Relaxed surfaces of TiSnPt6 (R-3m)

Miller indices refer to the conventional cell with roughly a = 5.6 Å, c = 27.5 Å. A slab's termination, or an adsorbate's site, needn't be the most stable one. Unless it was free, the lattice is the bulk crystal's, which may come from another functional.

A (0001) slab with H added as an adsorbate (HPt12Sn2Ti2), relaxed in RPBE with the first 8 atoms held:
17
Lattice="5.7015 0 0 -2.8507 4.9376 0 0 0 21.7104" pbc="T T F"
Sn 0 0 5.883
Pt -1.39 2.489 6.237
Pt 1.39 2.489 6.237
Pt 0 4.896 6.237
Ti 0 3.292 8.422
Pt 1.444 0.834 8.51
Pt 4.258 0.834 8.51
Pt 2.851 3.271 8.51
Ti 2.85 1.645 10.733
Pt -0.001 1.671 10.708
Pt -1.404 4.102 10.708
Pt 1.403 4.102 10.707
Pt 2.85 0.027 13.018
Pt 1.449 2.454 13.018
Pt 4.25 2.454 13.019
Sn 2.85 4.937 13.173
H 2.857 1.65 13.995

A (0001) slab with H added as an adsorbate (HPt12Sn2Ti2), relaxed in RPBE with the first 8 atoms held:
17
Lattice="5.7015 0 0 -2.8507 4.9376 0 0 0 21.7104" pbc="T T F"
Sn 0 0 5.883
Pt -1.39 2.489 6.237
Pt 1.39 2.489 6.237
Pt 0 4.896 6.237
Ti 0 3.292 8.422
Pt 1.444 0.834 8.51
Pt 4.258 0.834 8.51
Pt 2.851 3.271 8.51
Ti 2.878 1.63 10.738
Pt 0.038 1.662 10.726
Pt -1.385 4.091 10.688
Pt 1.431 4.074 10.726
Pt 2.794 0.08 12.963
Pt 4.178 2.478 12.963
Pt 1.353 2.511 13.11
Sn 5.642 0.034 13.186
H 1.591 2.373 14.674

A (0001) slab with H added as an adsorbate (HPt12Sn2Ti2), relaxed in RPBE with the first 8 atoms held:
17
Lattice="5.7015 0 0 -2.8507 4.9376 0 0 0 21.7104" pbc="T T F"
Sn 0 0 5.883
Pt -1.39 2.489 6.237
Pt 1.39 2.489 6.237
Pt 0 4.896 6.237
Ti 0 3.292 8.422
Pt 1.444 0.834 8.51
Pt 4.258 0.834 8.51
Pt 2.851 3.271 8.51
Ti 2.851 1.646 10.711
Pt 0 1.668 10.709
Pt -1.406 4.103 10.709
Pt 1.406 4.103 10.709
Pt 2.851 0.08 13.035
Pt 1.495 2.428 13.034
Pt 4.206 2.428 13.034
Sn 0 0 13.27
H 0 3.291 13.653
